Relaxed structures from a DFT study of the aqueous cleavage of the Si-Si bond of SiF-Si at a corner of a ten-atom cage cut from silicon and capped with H, as on a (111) face (a cluster model of silicon) by F⁻; 3 further explicit waters

They can include metastable forms and fragments. Learned potentials proposed many of the starting structures.

The reactants' complex (2 F, 21 H, 3 O and 10 Si atoms, charge -1, singlet), relaxed in B3LYP-D4 in a continuum of water:
36
pbc="F F F"
F 0.652 2.667 1.002
Si -0.044 1.182 0.724
Si -0.751 1.073 -1.515
Si -1.754 -1.025 -1.852
Si -3.608 -1.26 -0.433
Si -2.916 -1.098 1.803
Si -1.37 -2.802 2.261
Si 0.492 -2.578 0.852
Si -0.177 -2.702 -1.394
Si 1.524 -0.498 1.213
Si -1.898 0.99 2.155
F 3.389 2.331 -1.521
O 3.686 2.666 1.043
O 1.517 4.14 -1.538
O 3.193 0.023 -2.67
H 0.401 1.231 -2.439
H -1.729 2.164 -1.776
H -2.191 -1.122 -3.275
H -4.251 -2.583 -0.661
H -4.609 -0.199 -0.733
H -4.093 -1.22 2.711
H -2.01 -4.129 2.04
H -0.938 -2.727 3.684
H 1.48 -3.658 1.143
H -0.762 -4.041 -1.678
H 1.012 -2.516 -2.273
H 1.958 -0.369 2.631
H 2.714 -0.373 0.334
H -2.86 2.089 1.869
H -1.449 1.114 3.569
H 2.778 2.832 1.338
H 3.593 2.514 0.061
H 2.226 3.439 -1.558
H 1.074 3.998 -0.688
H 3.239 0.906 -2.202
H 2.483 -0.46 -2.225

The products' complex (2 F, 21 H, 3 O and 10 Si atoms, charge -1, singlet), relaxed in B3LYP-D4 in a continuum of water:
36
pbc="F F F"
F 0.803 0.786 2.868
Si 1.138 -0.447 1.677
Si -1.138 -0.914 1.268
Si -1.611 -1.053 -1.038
Si 0.313 -1.083 -2.382
Si 1.633 0.817 -1.981
Si 0.37 2.669 -2.678
Si -1.705 2.806 -1.59
Si -2.883 0.781 -1.761
Si -1.375 3.394 0.652
Si 2.362 0.983 0.257
F 1.548 -1.743 0.506
O 1.948 -1.381 2.852
O 1.077 -3.953 3.338
O 0.737 -4.354 0.565
H -2.088 0.059 1.883
H -1.481 -2.249 1.846
H -2.416 -2.279 -1.326
H -0.135 -1.025 -3.806
H 1.087 -2.343 -2.231
H 2.821 0.762 -2.889
H 1.124 3.935 -2.447
H 0.126 2.565 -4.146
H -2.516 3.887 -2.226
H -3.27 0.589 -3.189
H -4.146 0.889 -0.975
H -0.454 2.433 1.301
H -2.659 3.396 1.403
H 3.788 0.532 0.241
H 2.386 2.423 0.649
H 0.227 -3.857 3.795
H 0.789 -4.379 1.545
H 1.975 -0.936 3.713
H -0.775 4.752 0.746
H 1.386 -3.026 3.187
H 1.01 -3.435 0.374

An intermediate (2 F, 21 H, 3 O and 10 Si atoms, charge -1, singlet), relaxed in B3LYP-D4 in a continuum of water:
36
pbc="F F F"
F -1.93 2.315 1.58
Si -1.053 1.23 0.644
Si 0.867 2.764 0.954
Si 2.938 2.223 -0.029
Si 3.648 0.135 0.762
Si 1.868 -1.368 0.507
Si 1.322 -1.584 -1.763
Si 0.86 0.517 -2.695
Si 2.668 1.965 -2.342
Si -1.065 1.437 -1.704
Si 0.005 -0.587 1.71
F -2.625 0.289 0.559
O -2.827 -2.148 -0.647
O -3.92 -0.807 2.762
O -3.596 -3.404 1.686
H 0.552 4.144 0.453
H 1.178 2.971 2.408
H 4 3.242 0.236
H 4.849 -0.346 0.021
H 4.017 0.21 2.205
H 2.256 -2.708 1.041
H 2.438 -2.239 -2.502
H 0.124 -2.465 -1.903
H 0.617 0.356 -4.16
H 2.375 3.273 -2.994
H 3.905 1.421 -2.972
H -2.253 0.819 -2.363
H -1.091 2.887 -2.065
H -0.886 -1.757 1.96
H 0.5 -0.141 3.047
H -2.716 -1.248 -0.273
H -1.944 -2.401 -0.957
H -3.862 -1.746 2.481
H -3.478 -0.329 2.033
H -4.426 -3.873 1.515
H -3.318 -3.046 0.807

An intermediate (2 F, 21 H, 3 O and 10 Si atoms, charge -1, singlet), relaxed in B3LYP-D4 in a continuum of water:
36
pbc="F F F"
F -0.265 3.284 0.245
Si -1.009 2.205 -0.745
Si -2.943 1.365 0.308
Si -3.336 -0.903 -0.175
Si -2.459 -1.38 -2.298
Si -0.116 -1.313 -2.233
Si 0.679 -2.78 -0.581
Si -0.116 -2.126 1.525
Si -2.444 -2.37 1.428
Si 0.526 0.102 2.001
Si 0.608 0.892 -1.85
F -1.575 3.223 -1.908
O 3.866 -0.525 1.165
O 4.549 1.94 -0.047
O 2.434 2.878 1.435
H -4.09 2.159 -0.226
H -2.856 1.629 1.767
H -4.82 -1.067 -0.232
H -2.904 -2.734 -2.732
H -2.972 -0.396 -3.294
H 0.414 -1.713 -3.571
H 2.169 -2.773 -0.632
H 0.24 -4.158 -0.954
H 0.401 -3.131 2.509
H -2.919 -3.743 1.076
H -3.059 -2.032 2.745
H -0.528 0.363 3.066
H -0.307 0.634 0.824
H 0.862 1.55 -3.164
H 1.873 0.921 -1.075
H 2.975 -0.285 1.5
H 4.174 0.293 0.716
H 3.814 2.381 0.447
H 5.361 2.324 0.317
H 1.708 3.28 0.929
H 2.061 2.006 1.714

An intermediate (2 F, 21 H, 3 O and 10 Si atoms, charge -1, singlet), relaxed in B3LYP-D4 in a continuum of water:
36
pbc="F F F"
F 3.172 -0.025 -1.572
Si 1.691 -0.374 -0.896
Si 0.061 -1.39 -2.246
Si -1.461 -2.622 -0.937
Si -0.602 -3.075 1.199
Si -0.257 -1.071 2.372
Si -2.317 0.042 2.535
Si -3.248 0.559 0.444
Si -3.5 -1.491 -0.669
Si -1.87 2.036 -0.784
Si 1.393 0.261 1.346
F 2.263 -1.926 -0.406
O 1.19 1.407 -1.593
O 4.868 1.752 -0.17
O 2.715 3.375 -0.65
H 0.783 -2.367 -3.116
H -0.672 -0.46 -3.148
H -1.723 -3.922 -1.627
H 0.638 -3.896 1.134
H -1.615 -3.879 1.944
H 0.208 -1.407 3.752
H -3.229 -0.822 3.344
H -2.108 1.287 3.335
H -4.652 1.002 0.754
H -4.095 -1.28 -2.023
H -4.431 -2.407 0.056
H -2.14 3.275 0.061
H -2.869 2.323 -1.897
H 1.072 1.702 1.538
H 2.678 -0.003 2.061
H 0.211 1.629 -1.356
H 1.742 2.175 -1.249
H 4.513 1.023 -0.711
H 5.697 2.008 -0.602
H 3.543 2.887 -0.416
H 2.35 3.676 0.196

A reactant or product on its own (2 F, 16 H and 10 Si atoms, singlet), relaxed in B3LYP-D4 in a continuum of water:
28
pbc="F F F"
F -4.61 0.712 -0.47
Si -2.999 0.498 -0.331
F -2.396 1.722 -1.218
Si -2.402 0.827 1.927
Si -0.274 -0.046 2.41
Si 1.467 1.226 1.476
Si 1.485 1.187 -0.871
Si 3.418 2.257 -1.659
Si 1.44 -1.027 -1.649
Si -0.301 -2.296 -0.714
Si -0.142 -2.256 1.628
Si -2.431 -1.544 -1.364
H -3.419 0.094 2.73
H -2.494 2.279 2.234
H -0.131 -0.037 3.895
H 2.754 0.656 1.961
H 1.38 2.633 1.958
H 0.28 1.9 -1.374
H 3.462 2.247 -3.145
H 4.617 1.544 -1.145
H 3.471 3.668 -1.192
H 1.335 -1.041 -3.134
H 2.727 -1.678 -1.276
H -0.179 -3.704 -1.192
H 1.162 -2.843 2.041
H -1.233 -3.074 2.225
H -3.45 -2.529 -0.912
H -2.54 -1.376 -2.839
